Relaxed point defects in ZnZrN2 (P3m1)

Each is one defect in a periodic cell, named by the atoms that it adds and removes. Nearby atoms may have rearranged, and its site needn't be the most stable one. Unless it was free, the lattice is the bulk crystal's, which may come from another functional.

N in place of one Zr atom (N37Zn18Zr17, charge -1), loosely relaxed in r2SCAN+rVV10:
72
Lattice="9.8153 0 0 4.9076 8.5003 0 0 0 10.522" pbc="T T T"
Zn 4.913 2.862 0.027
Zn 3.284 5.66 0.031
Zn 6.552 5.669 0.04
Zn 9.816 0.173 0.087
Zn 8.338 2.739 0.085
Zn 11.288 2.738 0.088
N 1.777 0.869 0.91
N 8.047 0.87 0.907
N 9.817 3.939 0.91
N 4.913 0.963 1.028
N 6.567 3.776 1.05
N 4.912 6.642 1.046
N 8.19 6.622 1.028
N 11.462 6.616 1.036
N 3.267 3.78 1.053
Zr 6.594 1.84 2.289
Zr 3.204 1.854 2.296
Zr 8.24 4.647 2.314
Zr 11.387 4.659 2.31
Zr 6.513 7.641 2.307
Zr 13.079 7.624 2.288
Zr 4.906 4.722 2.442
Zr 9.787 7.533 2.378
N 9.814 1.885 2.94
N 11.055 2.607 3.247
N 3.26 0.016 3.343
N 6.551 0.005 3.338
N 9.824 0.452 3.265
N 8.573 2.615 3.257
N 4.914 2.809 3.335
N 6.581 5.691 3.324
N 9.822 5.651 3.35
N 13.061 5.689 3.331
Zn 9.82 0.04 5.213
Zn 8.212 2.819 5.209
Zn 11.428 2.819 5.207
Zn 3.268 0.012 5.266
Zn 6.556 0.005 5.263
Zn 4.916 2.814 5.259
Zn 6.582 5.686 5.253
Zn 9.825 5.657 5.273
Zn 13.076 5.683 5.256
N 6.576 3.779 6.249
N 4.919 6.641 6.247
N 1.644 0.961 6.277
N 4.917 0.96 6.254
N 8.189 0.956 6.277
N 3.265 3.781 6.25
N 9.827 3.783 6.282
N 8.185 6.62 6.256
N 11.471 6.617 6.259
Zr 3.248 1.886 7.632
Zr 6.541 1.884 7.628
Zr 9.804 1.878 7.638
Zr 4.895 4.709 7.614
Zr 8.17 4.702 7.635
Zr 11.432 4.699 7.634
Zr 9.801 7.547 7.581
Zr 6.518 7.553 7.63
Zr 13.087 7.556 7.629
N 0.002 0.004 8.632
N 1.637 2.834 8.635
N 4.91 2.845 8.609
N 8.18 2.836 8.63
N 3.283 5.666 8.61
N 6.535 5.666 8.614
N 9.818 5.686 8.572
N 8.193 8.497 8.566
N 11.44 8.495 8.567
Zn 9.82 5.718 10.497
Zn 8.224 8.478 10.491
Zn 11.411 8.48 10.488

N in place of one Zr atom (N37Zn18Zr17, charge -3), loosely relaxed in r2SCAN+rVV10:
72
Lattice="9.8153 0 0 4.9076 8.5003 0 0 0 10.522" pbc="T T T"
Zn 4.902 2.855 0.03
Zn 6.522 5.655 0.012
Zn 13.071 5.655 0.018
Zn 9.792 0.227 0.081
Zn 8.31 2.806 0.086
Zn 11.269 2.793 0.095
N 1.72 0.931 0.895
N 8.066 0.942 0.908
N 9.793 3.967 0.943
N 4.89 0.973 0.966
N 3.244 3.823 0.982
N 6.538 3.822 0.974
N 4.887 6.65 0.956
N 8.157 6.694 0.964
N 11.442 6.699 0.964
Zr 6.554 7.608 2.181
Zr 13.006 7.608 2.179
Zr 3.157 1.949 2.331
Zr 6.589 1.968 2.349
Zr 9.79 7.62 2.346
Zr 8.159 4.702 2.364
Zr 11.375 4.679 2.355
Zr 4.86 4.775 2.421
N 3.223 0.032 3.31
N 6.552 0.04 3.317
N 4.852 2.874 3.3
N 9.79 5.727 3.336
N 6.474 5.813 3.318
N 13.081 5.789 3.327
N 9.806 0.164 3.405
N 9.727 1.442 3.377
N 1.818 3.007 3.424
N 7.75 3.129 3.513
Zn 8.8 2.484 4.944
Zn 4.989 2.836 5.21
Zn 3.26 5.619 5.249
Zn 6.61 5.55 5.217
Zn 9.848 5.612 5.248
Zn 8.194 8.468 5.231
Zn 11.508 8.482 5.235
Zn 1.738 2.766 5.286
Zn 4.972 8.289 5.33
N 4.93 0.947 6.22
N 8.193 6.585 6.233
N 1.661 0.895 6.272
N 8.242 0.891 6.26
N 9.864 3.743 6.26
N 3.297 3.763 6.305
N 6.496 3.798 6.344
N 4.921 6.547 6.319
N 11.475 6.596 6.251
Zr 6.544 1.883 7.542
Zr 9.809 1.844 7.637
Zr 3.277 1.863 7.628
Zr 4.909 4.682 7.644
Zr 8.155 4.655 7.565
Zr 11.441 4.674 7.647
Zr 9.822 7.512 7.567
Zr 6.55 7.513 7.654
Zr 13.079 7.516 7.657
N 11.444 8.489 8.537
N 1.645 2.803 8.628
N 4.925 2.784 8.606
N 8.192 2.807 8.598
N 6.575 5.643 8.605
N 13.069 5.647 8.613
N 9.811 5.656 8.556
N 4.921 8.477 8.629
N 8.214 8.468 8.553
Zn 3.308 0.068 10.48
Zn 6.482 0.098 10.467
Zn 9.783 5.735 10.501

N in place of one Zr atom (N37Zn18Zr17, charge -5), loosely relaxed in r2SCAN+rVV10:
72
Lattice="9.8153 0 0 4.9076 8.5003 0 0 0 10.522" pbc="T T T"
Zn 4.91 2.838 0.069
Zn 8.309 2.804 0.094
Zn 11.318 2.803 0.096
Zn 6.57 5.707 0.078
Zn 13.072 5.703 0.077
Zn 9.812 0.302 0.166
N 1.818 0.938 0.796
N 7.998 0.94 0.793
N 9.818 3.932 0.888
N 8.207 6.668 0.939
N 4.909 0.951 0.957
N 3.268 3.806 0.968
N 6.567 3.806 0.962
N 4.914 6.602 0.979
N 11.439 6.662 0.95
Zr 3.146 1.925 2.335
Zr 6.642 1.918 2.328
Zr 9.798 7.589 2.282
Zr 6.44 7.678 2.327
Zr 13.163 7.683 2.326
Zr 8.193 4.651 2.362
Zr 11.41 4.665 2.351
Zr 4.891 4.762 2.427
N 9.814 0.512 2.763
N 3.267 0.033 3.326
N 6.541 0.032 3.325
N 4.903 2.829 3.289
N 13.054 5.649 3.321
N 6.576 5.651 3.314
N 9.811 5.71 3.328
N 1.809 2.977 3.417
N 7.989 2.965 3.422
N 4.894 7.916 3.73
Zn 4.912 2.844 5.197
Zn 3.284 5.664 5.222
Zn 6.542 5.667 5.217
Zn 9.819 5.656 5.227
Zn 8.155 8.497 5.228
Zn 11.48 8.498 5.225
Zn 8.241 2.807 5.257
Zn 11.406 2.808 5.256
Zn 9.82 0.026 5.471
N 4.915 0.974 6.238
N 8.165 6.616 6.246
N 1.64 0.967 6.306
N 8.187 0.968 6.311
N 3.294 3.793 6.311
N 6.535 3.797 6.313
N 9.822 3.789 6.284
N 11.481 6.618 6.251
N 4.917 6.585 6.384
Zr 3.257 1.892 7.623
Zr 6.526 1.888 7.616
Zr 8.157 4.711 7.625
Zr 11.437 4.711 7.625
Zr 9.799 7.544 7.552
Zr 9.799 1.889 7.695
Zr 4.89 4.718 7.661
Zr 6.521 7.534 7.687
Zr 13.074 7.535 7.68
N 9.814 5.689 8.55
N 8.21 8.497 8.528
N 11.415 8.494 8.53
N 9.814 0.009 8.644
N 4.905 2.818 8.62
N 8.17 2.853 8.609
N 11.457 2.851 8.613
N 6.56 5.664 8.633
N 13.065 5.664 8.634
Zn 3.335 0.007 10.476
Zn 6.481 0.005 10.478
Zn 9.816 5.722 10.512

N in place of one Zr atom (N37Zn18Zr17, charge -2, atomic moments summing to 0.7 μB), loosely relaxed in r2SCAN+rVV10:
72
Lattice="9.8153 0 0 4.9076 8.5003 0 0 0 10.522" pbc="T T T"
Zn 4.913 2.838 0.027
Zn 9.819 0.21 0.067
Zn 8.343 2.777 0.089
Zn 11.304 2.773 0.088
N 1.737 0.911 0.905
N 8.1 0.912 0.906
N 9.823 3.945 0.931
N 8.184 6.668 0.946
N 11.454 6.663 0.939
N 4.917 0.947 0.962
N 3.274 3.797 0.986
N 6.564 3.795 0.983
N 4.915 6.63 0.953
Zr 6.633 7.539 2.096
Zr 12.986 7.535 2.103
Zr 3.2 1.921 2.337
Zr 6.62 1.916 2.333
Zr 8.214 4.642 2.373
Zr 11.405 4.642 2.364
Zr 4.903 4.739 2.44
Zr 9.809 7.594 2.371
N 9.829 1.34 3.35
N 4.917 2.84 3.308
N 9.82 5.705 3.33
N 6.535 5.771 3.299
N 13.107 5.775 3.303
N 8.137 8.498 3.303
N 11.497 8.494 3.302
N 9.813 0.138 3.427
N 1.909 2.999 3.449
N 7.931 2.982 3.441
Zn 4.91 2.828 5.221
Zn 13.057 5.645 5.219
Zn 6.581 5.653 5.216
Zn 9.82 5.651 5.246
Zn 8.168 8.493 5.226
Zn 11.472 8.492 5.225
Zn 8.228 2.807 5.28
Zn 11.404 2.8 5.282
Zn 4.909 8.419 5.414
N 4.917 0.959 6.23
N 8.179 6.612 6.246
N 11.467 6.611 6.248
N 1.637 0.935 6.264
N 8.194 0.939 6.265
N 3.291 3.791 6.296
N 6.54 3.796 6.294
N 9.822 3.779 6.28
N 4.92 6.589 6.278
Zr 3.257 1.89 7.608
Zr 6.524 1.89 7.604
Zr 4.891 4.704 7.601
Zr 8.159 4.692 7.63
Zr 11.433 4.692 7.633
Zr 9.795 7.537 7.559
Zr 9.797 1.872 7.663
Zr 6.534 7.535 7.661
Zr 13.064 7.535 7.653
N 8.194 8.499 8.548
N 11.43 8.498 8.546
N 1.637 2.826 8.619
N 4.906 2.827 8.596
N 8.176 2.827 8.619
N 6.548 5.661 8.593
N 9.812 5.682 8.557
N 13.078 5.662 8.59
N 4.907 8.493 8.617
Zn 3.34 0.078 10.469
Zn 6.498 0.084 10.467
Zn 3.297 5.59 10.515
Zn 6.533 5.589 10.517
Zn 9.816 5.713 10.499

N in place of one Zr atom (N37Zn18Zr17, charge -4, atomic moments summing to 0.7 μB), loosely relaxed in r2SCAN+rVV10:
72
Lattice="9.8153 0 0 4.9076 8.5003 0 0 0 10.522" pbc="T T T"
Zn 4.93 2.814 0.049
Zn 3.287 5.66 0.016
Zn 9.849 0.193 0.09
Zn 8.348 2.77 0.124
Zn 11.357 2.779 0.09
N 1.806 0.904 0.827
N 4.95 0.944 0.934
N 8.122 0.904 0.903
N 9.858 3.926 0.896
N 4.947 6.562 0.881
N 8.233 6.624 0.873
N 11.495 6.642 0.947
N 3.285 3.783 0.968
N 6.596 3.768 0.96
Zr 6.598 7.543 2.105
Zr 8.247 4.628 2.347
Zr 11.435 4.636 2.343
Zr 9.86 7.565 2.264
Zr 13.174 7.643 2.284
Zr 3.169 1.87 2.362
Zr 6.658 1.891 2.384
Zr 4.921 4.716 2.365
N 5.193 8.46 3.151
N 6.446 0.014 3.327
N 4.917 2.828 3.286
N 3.32 5.725 3.289
N 6.567 5.704 3.269
N 9.846 5.676 3.312
N 8.226 8.48 3.281
N 1.822 2.944 3.409
N 7.987 2.993 3.44
N 9.062 0.362 3.825
Zn 3.244 0.019 5.184
Zn 6.545 0.052 5.224
Zn 4.918 2.865 5.198
Zn 6.553 5.696 5.183
Zn 9.817 5.683 5.213
Zn 13.081 5.719 5.201
Zn 8.217 2.813 5.279
Zn 11.383 2.839 5.254
Zn 9.804 0.088 5.532
N 4.904 1.005 6.243
N 8.169 6.641 6.224
N 11.469 6.658 6.238
N 1.636 0.988 6.282
N 3.279 3.828 6.272
N 6.527 3.825 6.29
N 9.809 3.803 6.287
N 4.907 6.659 6.275
N 8.134 1.028 6.419
Zr 9.788 7.58 7.537
Zr 3.25 1.924 7.596
Zr 4.879 4.737 7.598
Zr 8.149 4.742 7.6
Zr 11.434 4.739 7.613
Zr 6.523 7.571 7.643
Zr 6.518 1.919 7.657
Zr 9.772 1.935 7.729
Zr 13.04 7.588 7.669
N 3.283 0.029 8.521
N 9.807 5.719 8.528
N 6.489 0.019 8.575
N 9.813 0.027 8.626
N 4.869 2.882 8.608
N 11.454 2.881 8.613
N 6.541 5.698 8.572
N 13.067 5.699 8.583
N 8.16 2.901 8.652
Zn 3.385 0.036 10.456
Zn 6.553 0.011 10.515
Zn 6.587 5.597 10.508
Zn 9.853 5.71 10.481

Zn in place of one N atom (N35Zn19Zr18, charge +1), loosely relaxed in r2SCAN+rVV10:
72
Lattice="9.8153 0 0 4.9076 8.5003 0 0 0 10.522" pbc="T T T"
Zn 8.165 2.847 0.01
Zn 4.943 2.853 -0.001
Zn 6.55 5.654 0.012
Zn 13.075 5.67 0.047
Zn 14.304 8.251 0.006
Zn 11.404 3.17 0.101
Zn 9.879 5.702 0.054
Zn 8.455 8.264 0.094
Zn 11.438 8.487 0.053
N 4.968 0.944 0.991
N 8.171 0.957 1.019
N 6.54 3.778 1.018
N 3.306 3.858 1
N 9.779 3.892 1.044
N 8.251 6.525 1.047
N 4.914 6.595 1.031
N 11.484 6.636 1.084
Zr 3.224 1.862 2.21
Zr 9.742 1.944 2.346
Zr 6.49 1.88 2.383
Zr 4.87 4.675 2.382
Zr 8.171 4.713 2.36
Zr 6.546 7.453 2.375
Zr 11.43 4.727 2.472
Zr 9.804 7.537 2.483
Zr 13.068 7.544 2.471
N 0.06 0.037 3.274
N 3.236 0.017 3.321
N 1.636 2.798 3.312
N 4.84 2.788 3.328
N 6.547 0.01 3.408
N 8.163 2.814 3.354
N 6.524 5.648 3.363
N 3.279 5.668 3.408
N 9.81 5.667 3.422
Zn 0.031 0.019 5.21
Zn 3.288 0.002 5.247
Zn 1.647 2.843 5.241
Zn 6.545 0.008 5.329
Zn 4.924 2.83 5.256
Zn 8.163 2.844 5.273
Zn 6.551 5.64 5.277
Zn 3.28 5.66 5.328
Zn 9.83 5.674 5.342
N 4.912 0.947 6.298
N 8.207 0.947 6.279
N 1.649 0.959 6.256
N 3.276 3.785 6.294
N 6.547 3.781 6.272
N 9.83 3.785 6.296
N 4.92 6.644 6.276
N 8.196 6.628 6.299
N 11.469 6.627 6.341
Zr 3.281 1.898 7.56
Zr 9.794 1.91 7.554
Zr 4.904 4.717 7.645
Zr 6.546 7.523 7.553
Zr 13.077 7.546 7.63
Zr 6.54 1.884 7.656
Zr 8.179 4.721 7.652
Zr 11.448 4.717 7.701
Zr 9.811 7.558 7.701
N 6.57 0.01 8.637
N 4.906 2.837 8.599
N 8.195 2.833 8.605
N 3.292 5.685 8.632
N 6.548 5.684 8.605
N 9.811 5.669 8.641
N 0.072 0.043 8.681
N 3.226 0.031 8.67
N 1.64 2.788 8.662
Zn 1.615 0.924 9.996

Zn in place of one N atom (N35Zn19Zr18, charge +3), loosely relaxed in r2SCAN+rVV10:
72
Lattice="9.8153 0 0 4.9076 8.5003 0 0 0 10.522" pbc="T T T"
Zn 11.462 3.266 0
Zn 9.856 5.688 0.02
Zn 13.066 5.686 0.02
Zn 8.557 8.294 0.002
Zn 14.368 8.295 0.008
Zn 11.458 8.47 0.02
N 4.938 0.948 1.012
N 8.16 0.951 1.009
N 3.291 3.806 1.014
N 6.55 3.784 1.006
N 9.807 3.801 1.03
N 4.902 6.594 1.015
N 8.194 6.595 1.033
N 11.46 6.618 1.059
Zr 6.539 1.88 2.339
Zr 4.895 4.722 2.336
Zr 8.181 4.72 2.322
Zr 3.344 1.929 2.378
Zr 9.73 1.932 2.379
Zr 6.537 7.46 2.379
Zr 11.441 4.731 2.463
Zr 9.821 7.541 2.461
Zr 13.061 7.54 2.458
N 0.038 0.025 3.282
N 3.232 0.027 3.283
N 1.638 2.786 3.284
N 4.896 2.825 3.339
N 8.181 2.825 3.342
N 6.538 5.673 3.34
N 6.544 0.021 3.386
N 3.289 5.658 3.386
N 9.798 5.658 3.385
Zn 0.001 0.001 5.218
Zn 3.271 0.001 5.221
Zn 1.636 2.832 5.222
Zn 6.547 0.008 5.312
Zn 4.948 2.854 5.268
Zn 8.149 2.854 5.27
Zn 6.548 5.634 5.268
Zn 3.282 5.663 5.312
Zn 9.811 5.663 5.312
N 1.642 0.951 6.229
N 4.907 0.947 6.267
N 8.192 0.942 6.266
N 3.269 3.779 6.267
N 6.551 3.785 6.26
N 9.832 3.781 6.267
N 4.909 6.627 6.263
N 8.186 6.628 6.263
N 11.455 6.615 6.32
Zr 3.295 1.899 7.503
Zr 9.77 1.896 7.508
Zr 6.531 7.51 7.508
Zr 6.53 1.885 7.648
Zr 4.901 4.712 7.647
Zr 8.162 4.712 7.649
Zr 11.439 4.719 7.633
Zr 9.807 7.544 7.635
Zr 13.066 7.539 7.639
N 0.057 0.034 8.646
N 3.214 0.033 8.65
N 6.54 0 8.613
N 4.891 2.826 8.588
N 8.195 2.826 8.589
N 3.271 5.666 8.615
N 6.543 5.687 8.59
N 9.816 5.669 8.617
N 1.637 2.77 8.65
Zn 1.64 0.948 9.787
Zn 4.917 2.836 10.508
Zn 8.172 2.832 10.508
Zn 6.539 5.657 10.509

Zn in place of one N atom (N35Zn19Zr18, charge +5), relaxed in r2SCAN+rVV10:
72
Lattice="9.8153 0 0 4.9076 8.5003 0 0 0 10.522" pbc="T T T"
Zn 9.87 5.69 0.033
Zn 13.057 5.682 0.032
Zn 11.46 8.454 0.033
N 4.917 0.958 1.021
N 8.189 0.957 1.028
N 3.281 3.772 1.027
N 6.551 3.786 1.01
N 9.821 3.77 1.036
N 4.924 6.612 1.027
N 8.181 6.615 1.033
N 11.464 6.615 1.073
Zr 6.53 1.868 2.323
Zr 4.889 4.716 2.315
Zr 8.179 4.715 2.303
Zr 3.371 1.943 2.445
Zr 9.698 1.941 2.445
Zr 6.529 7.417 2.435
Zr 11.437 4.729 2.488
Zr 9.816 7.538 2.48
Zr 13.061 7.536 2.484
N 0.041 0.02 3.289
N 3.223 0.023 3.283
N 1.637 2.781 3.293
N 6.543 0.029 3.389
N 4.912 2.834 3.36
N 8.167 2.841 3.358
N 3.298 5.646 3.391
N 6.546 5.649 3.361
N 9.79 5.654 3.388
Zn 0.003 0.002 5.218
Zn 3.267 -0.001 5.214
Zn 1.634 2.83 5.223
Zn 6.549 0.032 5.312
Zn 4.973 2.877 5.277
Zn 8.123 2.878 5.277
Zn 6.544 5.598 5.278
Zn 3.295 5.659 5.313
Zn 9.802 5.661 5.311
N 1.641 0.951 6.221
N 4.904 0.944 6.269
N 8.19 0.95 6.265
N 3.265 3.785 6.276
N 6.547 3.787 6.284
N 9.828 3.788 6.274
N 4.909 6.629 6.265
N 8.188 6.629 6.271
N 11.455 6.623 6.332
Zr 3.328 1.919 7.44
Zr 9.741 1.914 7.449
Zr 6.53 7.482 7.449
Zr 11.442 4.729 7.621
Zr 9.825 7.543 7.619
Zr 13.053 7.534 7.627
Zr 6.533 1.891 7.679
Zr 4.906 4.715 7.682
Zr 8.168 4.717 7.682
N 4.881 2.823 8.591
N 8.203 2.822 8.592
N 6.543 5.7 8.593
N 9.827 5.679 8.632
N 13.077 5.677 8.629
N 11.45 8.494 8.628
N 0.065 0.042 8.664
N 3.206 0.041 8.667
N 1.638 2.767 8.657
Zn 1.639 0.953 9.491
Zn 4.915 2.829 10.508
Zn 8.176 2.829 10.509
Zn 11.457 3.361 10.474
Zn 6.545 5.667 10.508
Zn 8.652 8.24 10.473
Zn 14.262 8.235 10.475

Zn in place of one N atom (N35Zn19Zr18, charge -1), loosely relaxed in r2SCAN+rVV10:
72
Lattice="9.8153 0 0 4.9076 8.5003 0 0 0 10.522" pbc="T T T"
Zn 4.923 2.842 0.005
Zn 8.176 2.843 0.001
Zn 11.455 3.189 0.007
Zn 8.479 8.335 0.005
Zn 1.64 0.956 0.36
N 5.015 0.947 1.01
N 8.079 0.951 1.007
N 6.553 3.79 0.984
N 3.315 3.881 1.008
N 9.789 3.897 0.997
N 4.853 6.53 1.001
N 8.259 6.538 0.998
N 11.467 6.631 1.023
Zr 3.3 1.906 2.299
Zr 9.772 1.909 2.28
Zr 6.536 7.51 2.271
Zr 6.535 1.877 2.359
Zr 4.893 4.725 2.356
Zr 8.176 4.719 2.35
Zr 11.439 4.721 2.405
Zr 13.07 7.545 2.394
Zr 9.809 7.551 2.404
N 0.042 0.029 3.274
N 3.241 0.021 3.295
N 1.638 2.809 3.301
N 4.916 2.846 3.327
N 8.178 2.839 3.328
N 6.544 5.672 3.324
N 9.823 5.679 3.369
N 13.08 5.681 3.368
N 11.456 8.495 3.369
Zn 0.016 0.007 5.21
Zn 3.265 0.005 5.228
Zn 1.643 2.819 5.233
Zn 8.186 2.829 5.248
Zn 6.548 5.666 5.243
Zn 4.906 2.83 5.251
Zn 3.279 5.663 5.279
Zn 9.811 5.661 5.279
Zn 11.456 8.498 5.28
N 4.918 6.619 6.245
N 1.642 0.95 6.257
N 4.908 0.952 6.253
N 8.191 0.953 6.252
N 3.282 3.773 6.257
N 6.55 3.782 6.252
N 9.819 3.773 6.254
N 8.18 6.617 6.253
N 11.456 6.612 6.256
Zr 3.258 1.869 7.632
Zr 6.527 1.87 7.605
Zr 9.797 1.873 7.618
Zr 4.889 4.705 7.604
Zr 8.166 4.705 7.609
Zr 11.432 4.71 7.606
Zr 6.523 7.534 7.607
Zr 9.802 7.539 7.608
Zr 13.069 7.535 7.61
N 6.539 0 8.581
N 4.907 2.829 8.592
N 8.174 2.827 8.589
N 11.447 2.847 8.587
N 3.273 5.656 8.581
N 6.541 5.662 8.585
N 9.807 5.659 8.581
N 8.192 8.481 8.582
N 14.7 8.479 8.57
Zn 6.548 5.658 10.518
Zn 9.855 5.7 10.52
Zn 13.074 5.682 10.521
Zn 14.435 8.335 10.52
Zn 11.455 8.49 10.52

Zn in place of one N atom (N35Zn19Zr18, charge -3), loosely relaxed in r2SCAN+rVV10:
72
Lattice="9.8153 0 0 4.9076 8.5003 0 0 0 10.522" pbc="T T T"
Zn 4.921 2.842 0.028
Zn 8.16 2.857 0.019
Zn 6.547 5.658 0.013
Zn 9.855 5.699 0.001
Zn 13.075 5.694 0.004
Zn 11.462 8.497 0.005
Zn 1.637 0.966 0.395
N 5.016 0.95 1.002
N 8.08 0.967 1
N 6.549 3.794 1.005
N 3.322 3.888 0.999
N 9.772 3.896 0.99
N 4.863 6.535 0.995
N 8.248 6.539 0.987
N 11.465 6.632 0.991
Zr 3.235 1.883 2.232
Zr 9.836 1.883 2.214
Zr 6.54 7.593 2.203
Zr 6.539 1.891 2.413
Zr 4.902 4.73 2.403
Zr 8.168 4.726 2.39
Zr 11.44 4.721 2.386
Zr 9.794 7.567 2.377
Zr 13.087 7.564 2.389
N 11.452 2.874 3.319
N 6.538 5.681 3.349
N 8.202 8.499 3.316
N 14.697 8.499 3.31
N 4.915 2.85 3.35
N 8.175 2.842 3.356
N 9.823 5.687 3.358
N 13.077 5.689 3.368
N 11.453 8.495 3.372
Zn 1.648 2.824 5.229
Zn 6.553 5.648 5.249
Zn 4.908 8.486 5.216
Zn 8.188 8.49 5.224
Zn 4.907 2.82 5.256
Zn 8.185 2.82 5.254
Zn 9.814 5.646 5.266
Zn 3.283 5.656 5.274
Zn 11.459 8.487 5.274
N 1.642 0.945 6.25
N 8.183 6.597 6.249
N 11.458 6.604 6.244
N 4.916 0.949 6.263
N 8.18 0.942 6.261
N 3.291 3.77 6.263
N 6.554 3.772 6.289
N 9.811 3.768 6.258
N 4.921 6.597 6.258
Zr 3.251 1.861 7.644
Zr 6.527 1.871 7.61
Zr 9.8 1.873 7.604
Zr 4.888 4.698 7.616
Zr 8.161 4.699 7.62
Zr 11.434 4.711 7.61
Zr 6.523 7.533 7.591
Zr 9.806 7.533 7.601
Zr 13.07 7.54 7.62
N 4.893 8.476 8.549
N 8.198 8.463 8.54
N 4.912 2.824 8.609
N 8.178 2.823 8.604
N 11.439 2.849 8.553
N 3.279 5.651 8.583
N 6.542 5.66 8.595
N 9.805 5.652 8.579
N 11.448 8.498 8.587
Zn 11.463 3.184 10.495
Zn 14.44 8.346 10.493
Zn 8.464 8.361 10.493

Zn in place of one N atom (N35Zn19Zr18, charge +2, atomic moments summing to 0.6 μB), loosely relaxed in r2SCAN+rVV10:
72
Lattice="9.8153 0 0 4.9076 8.5003 0 0 0 10.522" pbc="T T T"
Zn 4.931 2.844 0.003
Zn 8.168 2.837 0.007
Zn 6.545 5.656 0.008
Zn 8.509 8.279 0.05
Zn 14.339 8.27 0.017
Zn 11.436 3.211 0.064
Zn 9.866 5.693 0.057
Zn 13.071 5.674 0.053
Zn 11.447 8.484 0.055
N 4.95 0.948 1.013
N 8.168 0.955 1.024
N 3.301 3.831 1.019
N 6.547 3.781 1.019
N 9.797 3.849 1.046
N 4.909 6.593 1.035
N 8.224 6.564 1.047
N 11.474 6.629 1.085
Zr 3.29 1.902 2.314
Zr 8.178 4.716 2.348
Zr 6.523 1.882 2.372
Zr 9.739 1.94 2.374
Zr 4.888 4.704 2.368
Zr 6.545 7.456 2.389
Zr 11.439 4.734 2.48
Zr 9.816 7.538 2.48
Zr 13.069 7.545 2.477
N 0.052 0.032 3.292
N 3.237 0.025 3.312
N 1.639 2.796 3.313
N 4.866 2.805 3.34
N 6.547 0.017 3.407
N 8.171 2.821 3.358
N 3.287 5.665 3.408
N 6.531 5.659 3.361
N 9.806 5.665 3.413
Zn 0.007 0.004 5.23
Zn 3.274 0 5.245
Zn 1.637 2.836 5.246
Zn 6.545 0.007 5.33
Zn 4.936 2.841 5.268
Zn 8.152 2.846 5.279
Zn 6.547 5.634 5.28
Zn 3.28 5.661 5.331
Zn 9.818 5.667 5.335
N 4.907 0.946 6.291
N 8.195 0.944 6.285
N 1.641 0.954 6.253
N 3.27 3.782 6.291
N 6.546 3.782 6.276
N 9.828 3.782 6.294
N 4.911 6.632 6.283
N 8.189 6.627 6.29
N 11.459 6.62 6.345
Zr 3.288 1.899 7.536
Zr 9.778 1.9 7.538
Zr 6.537 7.514 7.536
Zr 6.533 1.883 7.663
Zr 4.899 4.712 7.658
Zr 8.169 4.716 7.661
Zr 11.442 4.716 7.682
Zr 9.807 7.549 7.679
Zr 13.067 7.541 7.651
N 6.55 0.004 8.64
N 4.896 2.83 8.603
N 8.193 2.829 8.606
N 3.279 5.673 8.64
N 6.543 5.685 8.606
N 9.812 5.669 8.644
N 0.062 0.036 8.671
N 3.217 0.033 8.666
N 1.637 2.774 8.669
Zn 1.63 0.938 9.873

Zn in place of one N atom (N35Zn19Zr18, charge +4, atomic moments summing to 0.5 μB), loosely relaxed in r2SCAN+rVV10:
72
Lattice="9.8153 0 0 4.9076 8.5003 0 0 0 10.522" pbc="T T T"
Zn 9.863 5.689 0.029
Zn 13.062 5.684 0.027
Zn 11.457 8.464 0.028
N 4.924 0.952 1.018
N 8.177 0.955 1.016
N 3.283 3.788 1.023
N 6.551 3.784 1.011
N 9.813 3.784 1.034
N 4.915 6.605 1.021
N 8.185 6.606 1.033
N 11.463 6.618 1.068
Zr 6.54 1.872 2.329
Zr 4.892 4.722 2.324
Zr 8.182 4.722 2.313
Zr 3.344 1.928 2.406
Zr 9.715 1.931 2.411
Zr 6.532 7.442 2.407
Zr 11.437 4.731 2.476
Zr 9.817 7.538 2.471
Zr 13.066 7.545 2.47
N 0.041 0.022 3.29
N 3.227 0.021 3.287
N 1.633 2.785 3.291
N 4.898 2.825 3.343
N 8.178 2.833 3.348
N 6.542 5.664 3.349
N 6.542 0.023 3.389
N 3.292 5.655 3.388
N 9.794 5.656 3.392
Zn 0.002 0.001 5.223
Zn 3.269 -0.001 5.221
Zn 1.634 2.831 5.224
Zn 6.548 0.019 5.313
Zn 4.961 2.865 5.268
Zn 8.135 2.868 5.272
Zn 6.548 5.614 5.272
Zn 3.288 5.661 5.312
Zn 9.81 5.664 5.316
N 1.642 0.951 6.231
N 4.905 0.948 6.267
N 8.189 0.948 6.263
N 3.269 3.781 6.268
N 6.548 3.785 6.274
N 9.829 3.784 6.269
N 4.909 6.624 6.262
N 8.186 6.627 6.268
N 11.459 6.62 6.333
Zr 3.318 1.915 7.471
Zr 9.749 1.908 7.475
Zr 6.529 7.488 7.474
Zr 11.443 4.719 7.625
Zr 9.815 7.546 7.626
Zr 13.069 7.543 7.63
Zr 6.533 1.887 7.663
Zr 4.901 4.713 7.664
Zr 8.17 4.716 7.665
N 4.889 2.826 8.593
N 8.197 2.826 8.591
N 6.543 5.69 8.592
N 9.827 5.676 8.626
N 13.079 5.675 8.622
N 11.451 8.494 8.621
N 0.07 0.043 8.656
N 3.203 0.039 8.656
N 1.635 2.761 8.653
Zn 1.639 0.949 9.644
Zn 4.916 2.833 10.51
Zn 8.171 2.831 10.508
Zn 11.456 3.32 10.491
Zn 6.541 5.659 10.508
Zn 8.607 8.261 10.49
Zn 14.309 8.261 10.496
